Relaxed structures from a DFT study of these cases:
- the reaction Ti(hfac)2* + Hhfac(g) → Ti(hfac)3* + H* (on O) at a top Ti atom (originally bonded to 5 O) on bare anatase TiO2(101)
- a top Ti atom (originally bonded to 5 O) carrying 2 hfac (the surface has 2 H on its O atoms) on bare anatase TiO2(101)
- a top Ti atom (originally bonded to 5 O) carrying 3 hfac (the surface has 3 H on its O atoms) on bare anatase TiO2(101)

They can include metastable forms and reference structures, such as a clean host or a free molecule. Learned potentials proposed many of the starting structures, and made any amorphous part.

A slab (C15F18H6O134Ti64), relaxed in r2SCAN+rVV10 with the first 48 atoms held:
237
Lattice="12.7285 0 0 -3.7716 12.1569 0 0 0 32.5" pbc="T T F"
O 11.499 0.903 6
O 6.255 2.423 6
O 1.01 3.942 6
O 8.494 5.462 6
O 3.249 6.982 6
O -1.995 8.501 6
O 5.488 10.021 6
O 0.244 11.54 6
O 8.688 0.63 6.66
O 3.443 2.15 6.66
O 10.927 3.67 6.66
O 5.682 5.189 6.66
O 0.438 6.709 6.66
O 7.922 8.229 6.66
O 2.677 9.748 6.66
O -2.568 11.268 6.66
Ti 2.732 0.33 6.878
Ti 10.216 1.849 6.878
Ti 4.971 3.369 6.878
Ti -0.273 4.889 6.878
Ti 7.211 6.408 6.878
Ti 1.966 7.928 6.878
Ti 9.45 9.448 6.878
Ti 4.205 10.967 6.878
Ti 12.449 0.203 7.408
O 1.151 1.494 7.402
Ti 7.205 1.722 7.408
O 8.635 3.014 7.402
Ti 1.96 3.242 7.408
O 3.39 4.533 7.402
Ti 9.444 4.762 7.408
O -1.854 6.053 7.402
Ti 4.199 6.281 7.408
O 5.63 7.573 7.402
Ti -1.045 7.801 7.408
O 0.385 9.092 7.402
Ti 6.439 9.32 7.408
O 7.869 10.612 7.402
Ti 1.194 10.84 7.408
O 2.624 12.132 7.402
O 10.98 1.286 8.378
O 5.735 2.806 8.378
O 0.491 4.326 8.378
O 7.974 5.845 8.378
O 2.73 7.365 8.378
O -2.515 8.884 8.378
O 4.969 10.404 8.378
O -0.276 11.924 8.378
O 2.305 2.991 9.449
O -3.707 12.106 9.448
O 7.549 1.47 9.451
O 9.785 4.509 9.451
O 4.545 6.03 9.454
O -0.701 7.549 9.451
O 6.783 9.066 9.453
O 1.539 10.586 9.456
Ti 11.39 0.986 10.322
Ti 6.143 2.506 10.323
Ti 0.9 4.024 10.323
Ti 8.378 5.544 10.324
Ti 3.136 7.061 10.325
Ti -2.106 8.588 10.323
Ti 5.371 10.112 10.312
Ti 0.141 11.621 10.299
O 4.699 1.227 10.375
O -0.545 2.744 10.383
O 6.938 4.265 10.382
O 1.694 5.783 10.382
O 9.176 7.304 10.378
O 3.935 8.822 10.39
O -1.31 10.343 10.376
O 6.173 11.86 10.382
O 2.372 0.596 10.927
O 9.859 2.113 10.928
O 4.615 3.634 10.931
O -0.632 5.152 10.923
O 6.854 6.671 10.941
O 1.608 8.188 10.937
O 9.093 9.71 10.93
O 3.851 11.231 10.932
Ti 8.43 0.824 10.995
Ti 3.186 2.336 10.989
Ti 10.669 3.86 10.988
Ti 5.422 5.378 10.995
Ti 0.177 6.896 10.991
Ti 7.673 8.414 10.987
Ti 2.431 9.926 11.028
Ti -2.817 11.46 10.988
O 12.244 0.355 11.844
O 6.996 1.879 11.846
O 1.754 3.396 11.845
O 9.235 4.922 11.849
O 3.99 6.43 11.85
O -1.259 7.954 11.848
O 6.233 9.477 11.846
O 0.973 11.011 11.838
O 8.774 0.58 12.957
O 3.535 2.094 12.953
O 11.008 3.616 12.952
O 5.766 5.126 12.969
O 0.505 6.635 12.957
O 8.008 8.172 12.973
O 2.734 9.705 12.969
O -2.485 11.195 12.951
Ti 1.332 10.748 13.746
Ti 12.596 0.102 13.806
Ti 7.336 1.623 13.818
Ti 2.102 3.134 13.813
Ti 9.568 4.66 13.814
Ti 4.329 6.173 13.821
Ti -0.905 7.719 13.815
Ti 6.547 9.25 13.768
O -0.106 9.457 13.849
O 5.912 0.335 13.864
O 0.671 1.849 13.867
O 8.145 3.377 13.873
O 2.908 4.883 13.879
O 10.378 6.423 13.886
O 5.139 7.932 13.872
O 7.393 10.966 13.882
O 11.073 1.224 14.394
O 5.825 2.739 14.429
O 0.578 4.254 14.41
O 2.807 7.286 14.403
O -2.423 8.823 14.446
O 5.059 10.353 14.4
O -0.2 11.874 14.394
Ti 4.38 1.452 14.486
Ti -0.86 2.977 14.469
Ti 6.615 4.496 14.499
O 8.064 5.779 14.452
Ti 1.374 6.01 14.477
Ti 8.877 7.534 14.485
Ti -1.615 10.589 14.488
Ti 5.861 12.107 14.485
Ti 3.661 9.012 14.58
O 2.979 2.486 15.35
O 10.455 4.009 15.345
O -3.014 11.627 15.344
O 8.216 0.974 15.355
O 5.212 5.539 15.369
O -0.008 7.086 15.352
O 7.406 8.579 15.362
O 2.125 10.148 15.371
O 4.796 1.133 16.436
O -0.47 2.67 16.418
O 7.005 4.161 16.444
O 1.746 5.677 16.425
O 3.922 8.811 16.383
O -1.168 10.294 16.432
O 6.293 11.845 16.419
O 9.257 7.267 16.454
Ti 2.613 9.807 17.152
O -1.168 5.551 17.34
Ti 7.548 8.387 17.265
O 8.646 10.108 17.34
Ti 8.573 0.7 17.406
O 1.89 0.962 17.371
Ti 3.355 2.22 17.398
O 9.374 2.484 17.401
Ti 10.786 3.747 17.382
O 4.087 3.973 17.389
Ti 5.592 5.327 17.407
Ti 0.343 6.828 17.39
O 6.528 6.888 17.419
Ti -2.666 11.341 17.382
O 3.404 11.547 17.409
O 1.193 8.526 17.459
Ti 5.561 0.55 17.942
Ti 0.306 2.091 17.915
Ti 7.778 3.611 17.939
Ti 2.479 5.049 17.925
Ti 10.084 6.658 17.858
Ti 7.085 11.248 17.904
Ti -0.407 9.742 17.952
O -1.163 7.897 18.118
O 6.378 9.5 18.112
O 12.368 0.301 18.204
O 7.1 1.782 18.164
O 1.823 3.285 18.209
O 9.303 4.894 18.151
O 1.102 10.922 18.156
O 4.025 6.215 18.296
H 3.944 7.166 18.499
H 4.74 9.182 18.532
O 9.526 0.021 18.813
O 4.294 1.519 18.817
O 11.752 3.084 18.785
O 6.503 4.545 18.833
O 1.229 6.072 18.802
O 3.798 9.051 18.834
O -1.713 10.658 18.807
O 8.766 7.812 18.919
H 3.826 9.345 19.765
F 0.366 8.923 20.313
F 9.224 3.133 20.452
F 3.056 11.519 20.533
Ti 8.588 8.186 20.659
O 7.932 9.954 20.806
O 6.849 7.322 20.948
O -2.229 8.692 20.894
F -2.964 12.059 20.938
O 9.335 6.273 20.956
O 5.067 9.824 21.021
F 4.289 6.951 21.124
F 4.59 4.81 21.268
F 7.949 1.008 21.391
F 10.869 4.225 21.36
C 8.731 5.249 21.372
C 6.522 6.191 21.407
C 5.23 10.983 21.353
C 9.577 3.97 21.454
C 7.691 11.047 21.475
C 3.952 11.855 21.481
C -0.043 9.257 21.559
F -0.106 10.586 21.623
C 7.383 5.145 21.698
C 5.022 6.001 21.689
C 6.477 11.598 21.729
C -1.426 8.66 21.866
H 6.984 4.204 22.046
C 8.95 11.77 21.952
H 10.223 0.417 22.192
F 0.889 8.83 22.411
F 12.445 0.745 22.606
F 9.35 3.319 22.607
F 3.381 11.615 22.675
O 8.688 8.082 22.755
F -3.097 10.967 22.801
F 4.83 6.06 23.022
C -1.711 8.241 23.156
C 9.687 8.01 23.51
H -0.934 8.207 23.903
F 8.806 6.422 24.994
C 9.339 7.652 24.962
F 8.442 8.51 25.451
F -2.318 7.661 25.762

A slab (C15F18H6O134Ti64), relaxed in r2SCAN+rVV10 with the first 48 atoms held:
237
Lattice="12.7285 0 0 -3.7716 12.1569 0 0 0 32.5" pbc="T T F"
O 11.499 0.903 6
O 6.255 2.423 6
O 1.01 3.942 6
O 8.494 5.462 6
O 3.249 6.982 6
O -1.995 8.501 6
O 5.488 10.021 6
O 0.244 11.54 6
O 8.688 0.63 6.66
O 3.443 2.15 6.66
O 10.927 3.67 6.66
O 5.682 5.189 6.66
O 0.438 6.709 6.66
O 7.922 8.229 6.66
O 2.677 9.748 6.66
O -2.568 11.268 6.66
Ti 2.732 0.33 6.878
Ti 10.216 1.849 6.878
Ti 4.971 3.369 6.878
Ti -0.273 4.889 6.878
Ti 7.211 6.408 6.878
Ti 1.966 7.928 6.878
Ti 9.45 9.448 6.878
Ti 4.205 10.967 6.878
Ti 12.449 0.203 7.408
O 1.151 1.494 7.402
Ti 7.205 1.722 7.408
O 8.635 3.014 7.402
Ti 1.96 3.242 7.408
O 3.39 4.533 7.402
Ti 9.444 4.762 7.408
O -1.854 6.053 7.402
Ti 4.199 6.281 7.408
O 5.63 7.573 7.402
Ti -1.045 7.801 7.408
O 0.385 9.092 7.402
Ti 6.439 9.32 7.408
O 7.869 10.612 7.402
Ti 1.194 10.84 7.408
O 2.624 12.132 7.402
O 10.98 1.286 8.378
O 5.735 2.806 8.378
O 0.491 4.326 8.378
O 7.974 5.845 8.378
O 2.73 7.365 8.378
O -2.515 8.884 8.378
O 4.969 10.404 8.378
O -0.276 11.924 8.378
O 7.548 1.469 9.447
O 2.304 2.991 9.446
O 9.782 4.51 9.451
O 4.546 6.031 9.451
O -0.703 7.552 9.453
O 6.788 9.064 9.464
O 1.539 10.585 9.455
O -3.707 12.104 9.451
Ti 11.388 0.982 10.322
Ti 6.141 2.508 10.321
Ti 0.896 4.026 10.32
Ti 8.376 5.549 10.322
Ti 3.134 7.063 10.324
Ti -2.109 8.59 10.323
Ti 5.38 10.104 10.315
Ti 0.139 11.621 10.296
O 4.696 1.228 10.372
O -0.548 2.743 10.381
O 6.938 4.267 10.38
O 1.692 5.785 10.382
O 9.174 7.307 10.38
O 3.937 8.822 10.39
O -1.312 10.344 10.377
O 6.175 11.856 10.383
O 2.371 0.596 10.929
O 9.857 2.111 10.924
O 4.614 3.635 10.932
O -0.635 5.152 10.918
O 6.855 6.673 10.946
O 1.608 8.189 10.935
O 9.093 9.71 10.942
O 3.851 11.229 10.93
Ti 8.428 0.821 10.991
Ti 3.184 2.337 10.986
Ti 10.67 3.858 10.985
Ti 5.422 5.379 10.993
Ti 0.176 6.898 10.992
Ti 7.676 8.414 11.013
Ti 2.436 9.927 11.028
Ti -2.818 11.461 10.995
O 12.241 0.353 11.846
O 6.996 1.879 11.841
O 1.749 3.396 11.839
O 9.235 4.933 11.85
O 3.991 6.435 11.846
O 0.976 11.013 11.835
O -1.267 7.956 11.85
O 6.232 9.47 11.857
O 3.526 2.098 12.948
O 11.001 3.618 12.942
O 8.768 0.575 12.953
O 5.769 5.137 12.963
O 0.494 6.641 12.951
O 8.017 8.168 13.01
O 2.733 9.704 12.973
O -2.489 11.192 12.962
Ti 1.325 10.757 13.733
Ti 12.587 0.097 13.81
Ti 7.334 1.626 13.813
Ti 2.092 3.14 13.806
Ti 9.555 4.675 13.802
Ti 4.325 6.177 13.819
Ti -0.915 7.731 13.813
Ti 6.56 9.236 13.783
O -0.115 9.469 13.847
O 5.905 0.342 13.858
O 0.665 1.848 13.86
O 8.137 3.387 13.861
O 2.9 4.889 13.865
O 10.375 6.429 13.912
O 5.138 7.934 13.889
O 7.386 10.963 13.885
O 11.067 1.221 14.393
O 5.817 2.743 14.41
Ti -0.863 2.972 14.449
O 0.568 4.259 14.391
O 2.804 7.293 14.395
O 5.053 10.348 14.416
O -0.204 11.882 14.39
Ti 4.374 1.462 14.479
Ti 6.608 4.499 14.493
O 8.066 5.78 14.485
Ti 1.372 6.014 14.464
O -2.42 8.826 14.487
Ti -1.615 10.6 14.504
Ti 5.849 12.101 14.484
Ti 8.884 7.535 14.565
Ti 3.658 9.016 14.591
O 8.213 0.983 15.347
O 2.968 2.5 15.342
O 10.445 3.999 15.328
O 0 7.113 15.342
O 5.196 5.536 15.359
O 7.404 8.587 15.388
O 2.125 10.166 15.362
O -3.026 11.631 15.353
O 4.775 1.153 16.429
O -0.47 2.689 16.401
O 6.957 4.134 16.432
O 1.727 5.685 16.403
O 3.886 8.796 16.414
O 6.276 11.836 16.418
O 9.241 7.285 16.544
O -1.158 10.343 16.455
Ti 2.591 9.834 17.135
Ti 10.744 3.759 17.325
O -1.188 5.578 17.312
Ti 7.536 8.352 17.29
Ti 8.573 0.691 17.41
O 1.871 0.991 17.377
Ti 3.328 2.237 17.393
O 9.366 2.461 17.388
O 4.067 3.994 17.385
Ti 5.571 5.309 17.406
Ti 0.324 6.872 17.362
O 6.478 6.896 17.391
O 8.643 10.106 17.367
Ti -2.69 11.359 17.391
O 3.376 11.585 17.375
O 1.183 8.569 17.465
Ti 5.545 0.582 17.933
Ti 0.281 2.125 17.907
Ti 7.76 3.603 17.918
Ti 2.452 5.077 17.911
Ti 7.088 11.241 17.896
Ti 10.116 6.644 17.968
Ti -0.421 9.781 17.982
O 9.269 4.865 18.052
O -1.172 7.945 18.088
O 6.365 9.503 18.14
O 12.347 0.328 18.154
O 7.094 1.779 18.187
O 1.796 3.317 18.203
O 1.108 10.951 18.209
O 4.012 6.226 18.285
H 3.966 7.173 18.471
H 4.791 9.406 18.568
O 4.274 1.548 18.808
O 11.707 3.117 18.768
O 6.512 4.554 18.822
O 1.231 6.139 18.766
O -1.741 10.69 18.832
O 5.745 12.151 18.818
O 3.837 9.341 18.898
O 8.631 7.745 18.977
H 3.764 9.995 19.605
O -1.84 5.935 20.012
F -0.024 9.045 20.467
C 10.774 4.916 20.692
Ti 8.272 8.025 20.69
O 7.865 10.061 20.651
F 0.431 4.617 20.814
F 11.809 0.538 20.85
O 6.285 7.916 20.854
C 9.555 4.237 21.026
F 3.786 7.087 21.047
O -2.547 8.582 20.966
O 8.336 6.236 21.209
H 9.586 3.192 21.3
C 8.426 4.958 21.279
C 6.919 10.641 21.262
F 7.079 3.011 21.414
C 5.474 8.726 21.379
C -0.703 4.432 21.463
F -0.334 10.931 21.503
C -0.489 9.61 21.598
F 6.087 4.929 21.67
C 5.719 10.065 21.66
C 7.202 12.093 21.679
F 9.86 0.665 21.794
F -0.793 3.143 21.817
C 4.126 8.118 21.802
F 3.142 9.037 21.75
C 7.209 4.257 21.892
C -1.964 9.246 21.864
H 4.97 10.667 22.152
F -0.657 5.163 22.602
F 0.279 9.173 22.603
O 8.204 8.468 22.754
F 7.785 12.047 22.9
F 4.23 7.705 23.074
C -2.5 9.644 23.081
F 7.376 4.164 23.227
C 8.969 9.175 23.454
H -1.912 10.232 23.768
F 7.151 9.784 24.834
C 8.448 9.467 24.869
F 9.111 10.473 25.451
F 8.59 8.375 25.633

A slab (C15F18H6O134Ti64), relaxed in r2SCAN+rVV10 with the first 48 atoms held:
237
Lattice="12.7285 0 0 -3.7716 12.1569 0 0 0 32.5" pbc="T T F"
O 11.499 0.903 6
O 6.255 2.423 6
O 1.01 3.942 6
O 8.494 5.462 6
O 3.249 6.982 6
O -1.995 8.501 6
O 5.488 10.021 6
O 0.244 11.54 6
O 8.688 0.63 6.66
O 3.443 2.15 6.66
O 10.927 3.67 6.66
O 5.682 5.189 6.66
O 0.438 6.709 6.66
O 7.922 8.229 6.66
O 2.677 9.748 6.66
O -2.568 11.268 6.66
Ti 2.732 0.33 6.878
Ti 10.216 1.849 6.878
Ti 4.971 3.369 6.878
Ti -0.273 4.889 6.878
Ti 7.211 6.408 6.878
Ti 1.966 7.928 6.878
Ti 9.45 9.448 6.878
Ti 4.205 10.967 6.878
Ti 12.449 0.203 7.408
O 1.151 1.494 7.402
Ti 7.205 1.722 7.408
O 8.635 3.014 7.402
Ti 1.96 3.242 7.408
O 3.39 4.533 7.402
Ti 9.444 4.762 7.408
O -1.854 6.053 7.402
Ti 4.199 6.281 7.408
O 5.63 7.573 7.402
Ti -1.045 7.801 7.408
O 0.385 9.092 7.402
Ti 6.439 9.32 7.408
O 7.869 10.612 7.402
Ti 1.194 10.84 7.408
O 2.624 12.132 7.402
O 10.98 1.286 8.378
O 5.735 2.806 8.378
O 0.491 4.326 8.378
O 7.974 5.845 8.378
O 2.73 7.365 8.378
O -2.515 8.884 8.378
O 4.969 10.404 8.378
O -0.276 11.924 8.378
O 2.304 2.99 9.448
O -0.701 7.549 9.45
O -3.708 12.107 9.446
O 7.549 1.469 9.452
O 9.785 4.509 9.451
O 4.543 6.03 9.454
O 6.782 9.067 9.453
O 1.541 10.586 9.459
Ti 11.387 0.987 10.321
Ti 6.142 2.505 10.324
Ti 0.899 4.024 10.322
Ti 8.377 5.543 10.323
Ti 3.136 7.063 10.325
Ti -2.108 8.59 10.322
Ti 5.371 10.113 10.313
Ti 0.143 11.62 10.298
O 4.699 1.224 10.376
O -0.546 2.745 10.381
O 6.937 4.265 10.382
O 1.694 5.784 10.381
O 9.176 7.304 10.379
O 3.935 8.823 10.389
O -1.309 10.343 10.376
O 6.172 11.861 10.382
O 2.372 0.596 10.924
O 9.858 2.113 10.929
O 4.614 3.633 10.931
O -0.632 5.153 10.926
O 6.853 6.672 10.936
O 1.609 8.189 10.937
O 9.092 9.71 10.928
O 3.85 11.23 10.938
Ti 8.429 0.826 10.998
Ti 3.184 2.336 10.989
Ti 10.669 3.862 10.989
Ti 5.422 5.377 10.995
Ti 0.178 6.898 10.988
Ti 7.672 8.414 10.987
Ti 2.434 9.925 11.035
Ti -2.818 11.462 10.985
O 12.242 0.358 11.841
O 6.995 1.878 11.847
O 1.754 3.398 11.844
O 9.233 4.921 11.848
O -1.257 7.955 11.846
O 6.228 9.475 11.846
O 0.975 11.007 11.841
O 3.991 6.436 11.852
O -2.489 11.199 12.946
O 8.772 0.579 12.961
O 3.531 2.093 12.954
O 11.006 3.615 12.952
O 5.765 5.129 12.965
O 0.511 6.643 12.955
O 8.003 8.171 12.968
O 2.739 9.698 12.983
Ti 1.332 10.746 13.743
Ti 12.591 0.107 13.803
Ti 7.335 1.618 13.822
Ti 2.1 3.137 13.812
Ti 9.567 4.661 13.814
Ti 4.328 6.178 13.82
Ti -0.909 7.722 13.811
Ti 6.543 9.251 13.769
O 5.908 0.334 13.863
O 0.667 1.855 13.862
O 8.147 3.373 13.874
O 2.905 4.89 13.873
O 10.377 6.423 13.878
O 5.134 7.935 13.889
O -0.105 9.458 13.854
O 7.386 10.969 13.878
O 11.07 1.226 14.4
O 5.822 2.738 14.42
O 0.576 4.257 14.406
O 8.063 5.779 14.446
O 2.811 7.289 14.434
O -2.426 8.826 14.432
O 5.056 10.349 14.415
O -0.201 11.875 14.394
Ti 4.377 1.452 14.486
Ti -0.862 2.98 14.47
Ti 6.617 4.491 14.492
Ti 1.371 6.012 14.474
Ti 8.875 7.535 14.48
Ti -1.619 10.595 14.48
Ti 5.859 12.105 14.493
Ti 3.659 9.015 14.615
O 2.98 2.496 15.35
O 10.455 4.014 15.345
O -0.018 7.08 15.349
O -3.014 11.643 15.335
O 8.202 0.962 15.362
O 5.213 5.533 15.363
O 7.41 8.583 15.354
O 2.128 10.154 15.377
O 4.798 1.145 16.439
O -0.467 2.675 16.42
O 7.009 4.152 16.434
O 1.731 5.667 16.424
O 9.272 7.267 16.442
O 3.92 8.83 16.44
O -1.187 10.299 16.421
O 6.286 11.84 16.421
Ti 2.6 9.824 17.159
O -1.163 5.546 17.345
Ti 7.551 8.405 17.263
O 8.662 10.117 17.313
Ti 8.582 0.698 17.417
O 1.892 0.98 17.367
Ti 3.355 2.235 17.398
O 9.374 2.48 17.393
Ti 10.783 3.743 17.384
O 4.084 3.983 17.399
Ti 5.609 5.338 17.388
Ti 0.335 6.835 17.381
O 6.557 6.876 17.401
O 1.147 8.539 17.421
Ti -2.67 11.357 17.379
O 3.409 11.524 17.471
Ti 10.084 6.652 17.848
Ti 5.551 0.555 17.948
Ti 0.309 2.099 17.918
Ti 7.775 3.606 17.935
Ti 2.486 5.064 17.919
Ti -0.429 9.746 17.934
Ti 7.091 11.238 17.901
O 9.303 4.889 18.148
O -1.174 7.892 18.128
O 6.415 9.509 18.105
O 1.063 10.939 18.141
O 12.375 0.306 18.206
O 7.1 1.778 18.163
O 1.82 3.303 18.214
O 4.043 6.248 18.239
H 3.98 7.212 18.36
O 9.548 0.048 18.816
O 4.294 1.529 18.821
O 11.746 3.083 18.788
O 6.506 4.542 18.825
O 1.263 6.125 18.803
O -1.728 10.664 18.805
O 8.769 7.807 18.917
O 3.24 8.931 19.052
H 2.522 8.588 19.598
H 3.926 9.316 19.657
F 0.366 8.892 20.342
F 9.152 3.109 20.434
F 3.004 11.492 20.485
Ti 8.585 8.166 20.65
O 5.108 9.842 20.698
O 7.95 9.944 20.777
O 6.831 7.329 20.942
O -2.228 8.661 20.903
O 9.302 6.249 20.962
F -3.005 12.09 20.998
F 4.266 7 21.108
F 4.532 4.851 21.219
C 5.224 10.952 21.189
F 7.905 0.944 21.398
C 9.512 3.937 21.441
F 10.807 4.175 21.355
C 8.683 5.228 21.361
C 6.487 6.198 21.389
C 3.933 11.784 21.41
C 7.671 11.014 21.463
C -0.051 9.228 21.59
C 7.331 5.138 21.674
C 4.983 6.027 21.662
F -0.105 10.555 21.652
C 6.44 11.54 21.686
C -1.437 8.633 21.884
H 6.916 4.198 22.006
C 8.905 11.746 21.991
H 10.152 0.331 22.199
F 0.879 8.795 22.443
F 9.269 3.285 22.59
F 3.42 11.455 22.612
F 12.362 0.69 22.679
O 8.667 8.073 22.756
F -3.132 10.933 22.82
F 4.784 6.069 22.993
C -1.734 8.226 23.175
C 9.659 8.004 23.52
H -0.964 8.196 23.929
F 8.746 6.444 25.018
C 9.298 7.666 24.973
F 8.411 8.543 25.448
F -2.363 7.668 25.78

A slab (C15F18H6O134Ti64), relaxed in r2SCAN+rVV10 with the first 48 atoms held:
237
Lattice="12.7285 0 0 -3.7716 12.1569 0 0 0 32.5" pbc="T T F"
O 11.499 0.903 6
O 6.255 2.423 6
O 1.01 3.942 6
O 8.494 5.462 6
O 3.249 6.982 6
O -1.995 8.501 6
O 5.488 10.021 6
O 0.244 11.54 6
O 8.688 0.63 6.66
O 3.443 2.15 6.66
O 10.927 3.67 6.66
O 5.682 5.189 6.66
O 0.438 6.709 6.66
O 7.922 8.229 6.66
O 2.677 9.748 6.66
O -2.568 11.268 6.66
Ti 2.732 0.33 6.878
Ti 10.216 1.849 6.878
Ti 4.971 3.369 6.878
Ti -0.273 4.889 6.878
Ti 7.211 6.408 6.878
Ti 1.966 7.928 6.878
Ti 9.45 9.448 6.878
Ti 4.205 10.967 6.878
Ti 12.449 0.203 7.408
O 1.151 1.494 7.402
Ti 7.205 1.722 7.408
O 8.635 3.014 7.402
Ti 1.96 3.242 7.408
O 3.39 4.533 7.402
Ti 9.444 4.762 7.408
O -1.854 6.053 7.402
Ti 4.199 6.281 7.408
O 5.63 7.573 7.402
Ti -1.045 7.801 7.408
O 0.385 9.092 7.402
Ti 6.439 9.32 7.408
O 7.869 10.612 7.402
Ti 1.194 10.84 7.408
O 2.624 12.132 7.402
O 10.98 1.286 8.378
O 5.735 2.806 8.378
O 0.491 4.326 8.378
O 7.974 5.845 8.378
O 2.73 7.365 8.378
O -2.515 8.884 8.378
O 4.969 10.404 8.378
O -0.276 11.924 8.378
O 2.305 2.99 9.448
O 9.785 4.508 9.45
O -0.703 7.55 9.445
O -3.708 12.107 9.448
O 7.549 1.465 9.453
O 4.542 6.028 9.452
O 6.782 9.069 9.455
O 1.542 10.585 9.464
Ti 11.387 0.984 10.321
Ti 6.143 2.503 10.325
Ti 0.898 4.023 10.322
Ti 8.378 5.545 10.322
Ti 3.135 7.064 10.322
Ti -2.11 8.595 10.32
Ti 5.37 10.11 10.314
Ti 0.148 11.617 10.302
O 4.701 1.223 10.379
O -0.548 2.744 10.38
O 6.937 4.265 10.378
O 1.694 5.784 10.381
O 9.175 7.306 10.379
O 3.934 8.823 10.389
O -1.309 10.346 10.376
O 6.172 11.859 10.384
O 2.374 0.597 10.924
O 9.857 2.111 10.93
O 4.615 3.631 10.934
O -0.633 5.152 10.924
O 6.852 6.673 10.93
O 1.609 8.19 10.934
O 9.092 9.712 10.932
O 3.85 11.228 10.943
Ti 8.428 0.824 10.999
Ti 3.184 2.335 10.99
Ti 10.668 3.859 10.988
Ti 5.426 5.375 10.989
Ti 0.176 6.898 10.978
Ti 7.672 8.414 10.989
Ti 2.434 9.924 11.045
Ti -2.815 11.465 10.989
O 12.242 0.358 11.843
O 7 1.879 11.847
O 1.753 3.393 11.842
O 9.231 4.922 11.846
O 3.995 6.44 11.849
O -1.255 7.964 11.84
O 0.98 11.007 11.849
O 6.221 9.471 11.851
O 11 3.61 12.948
O 0.507 6.653 12.94
O -2.482 11.207 12.95
O 8.769 0.567 12.969
O 3.525 2.088 12.96
O 5.773 5.133 12.956
O 7.998 8.168 12.965
O 2.74 9.688 12.998
Ti 12.586 0.106 13.804
Ti 7.339 1.617 13.825
Ti 2.099 3.135 13.812
Ti 9.569 4.665 13.811
Ti 4.327 6.175 13.806
Ti -0.914 7.733 13.804
Ti 6.54 9.247 13.773
Ti 1.341 10.748 13.759
O 5.905 0.341 13.862
O 0.669 1.851 13.871
O 8.153 3.371 13.873
O 2.901 4.892 13.857
O 10.378 6.427 13.867
O 5.13 7.931 13.907
O -0.098 9.466 13.864
O 7.378 10.969 13.878
O 11.066 1.225 14.402
O 5.825 2.742 14.412
O 0.567 4.258 14.374
O 8.066 5.78 14.448
Ti 1.363 6.012 14.445
O 2.809 7.284 14.436
O -2.427 8.833 14.416
O -0.194 11.879 14.422
Ti 4.379 1.46 14.495
Ti -0.864 2.979 14.466
Ti 6.622 4.489 14.483
Ti 8.878 7.536 14.476
O 5.055 10.337 14.453
Ti -1.616 10.602 14.489
Ti 5.855 12.102 14.503
Ti 3.65 9.009 14.639
O 10.458 4.021 15.342
O 5.212 5.513 15.347
O -0.024 7.083 15.335
O 7.424 8.589 15.348
O -3.016 11.646 15.336
O 8.197 0.961 15.369
O 2.99 2.522 15.36
O 2.162 10.178 15.387
O 4.813 1.182 16.447
O -0.467 2.687 16.413
O 7.012 4.15 16.436
O 1.688 5.637 16.382
O 9.301 7.279 16.433
O -1.206 10.281 16.431
O 6.284 11.851 16.431
O 3.869 8.769 16.485
Ti 2.576 9.849 17.202
O -1.156 5.553 17.345
Ti 7.564 8.413 17.259
O 8.659 10.124 17.313
Ti 8.589 0.712 17.431
O 1.9 0.986 17.372
Ti 3.353 2.243 17.413
O 9.373 2.489 17.395
Ti 10.785 3.752 17.381
Ti 5.625 5.346 17.358
Ti 0.331 6.85 17.366
O 6.602 6.869 17.367
H 3.998 7.297 17.45
O 1.127 8.553 17.385
Ti -2.677 11.367 17.379
O 4.113 3.988 17.485
O 3.411 11.53 17.498
Ti 2.505 5.094 17.848
Ti 10.088 6.657 17.848
Ti 0.314 2.114 17.909
O 4.013 6.407 17.877
Ti 7.09 11.239 17.907
Ti 5.554 0.573 17.955
Ti 7.773 3.619 17.951
Ti -0.445 9.751 17.953
O 9.308 4.899 18.147
O 6.409 9.508 18.083
O 1.041 10.962 18.097
O 12.37 0.318 18.187
O 7.103 1.792 18.178
O 1.817 3.326 18.172
O -1.159 7.889 18.16
O 9.556 0.059 18.826
O 4.285 1.519 18.834
O 11.747 3.089 18.783
O 6.508 4.573 18.825
O 1.319 6.157 18.764
O -1.749 10.675 18.81
O 8.78 7.814 18.905
O 3.082 9.074 19.136
H 2.962 8.12 19.237
H 3.885 9.334 19.648
F 8.959 3.133 20.424
F 0.272 9.396 20.461
F 3.084 11.547 20.482
Ti 8.607 8.198 20.636
F 4.247 6.574 20.709
O 5.162 9.83 20.675
O 8.03 9.998 20.7
F 0.681 0.182 20.949
O -2.173 8.537 20.887
O 9.251 6.248 20.974
O 6.844 7.415 20.96
C 5.276 10.921 21.206
F 10.68 4.115 21.318
F 0.629 7.409 21.257
C 9.379 3.932 21.437
C 8.605 5.258 21.395
C 7.732 11.029 21.442
C 6.465 6.327 21.486
C 0.099 8.601 21.534
C 3.98 11.737 21.46
F 7.964 0.893 21.577
C 6.492 11.507 21.712
C 7.261 5.235 21.772
C 4.966 6.295 21.802
C -1.392 8.436 21.872
C 8.956 11.79 21.956
H 6.822 4.327 22.154
H 10.192 0.269 22.275
F 4.575 5.106 22.268
F 0.78 9.141 22.547
F 9.137 3.275 22.58
F -2.938 10.946 22.595
F 3.425 11.306 22.608
F 4.688 7.221 22.728
O 8.659 8.19 22.739
F 12.399 0.602 22.815
C -1.746 8.169 23.187
C 9.632 8.104 23.526
H -0.987 8.106 23.95
C 9.223 7.947 24.997
F 8.454 6.858 25.137
F 8.517 9.011 25.392
F 10.277 7.818 25.81
